Relaxed structures from a DFT study of ScSi (Cmcm)

They can include metastable forms and reference structures, such as a clean host or a free molecule. Learned potentials proposed many of the starting structures, and made any amorphous part.

A crystal (ScSi), relaxed in rev-vdW-DF2:
{"group": "Cmcm", "cell": {"a": 3.975, "b": 9.87, "c": 3.658}, "sites": [["Sc", "4c", 0, 0.139, 0.25], ["Si", "4c", 0, 0.4179, 0.25]]}
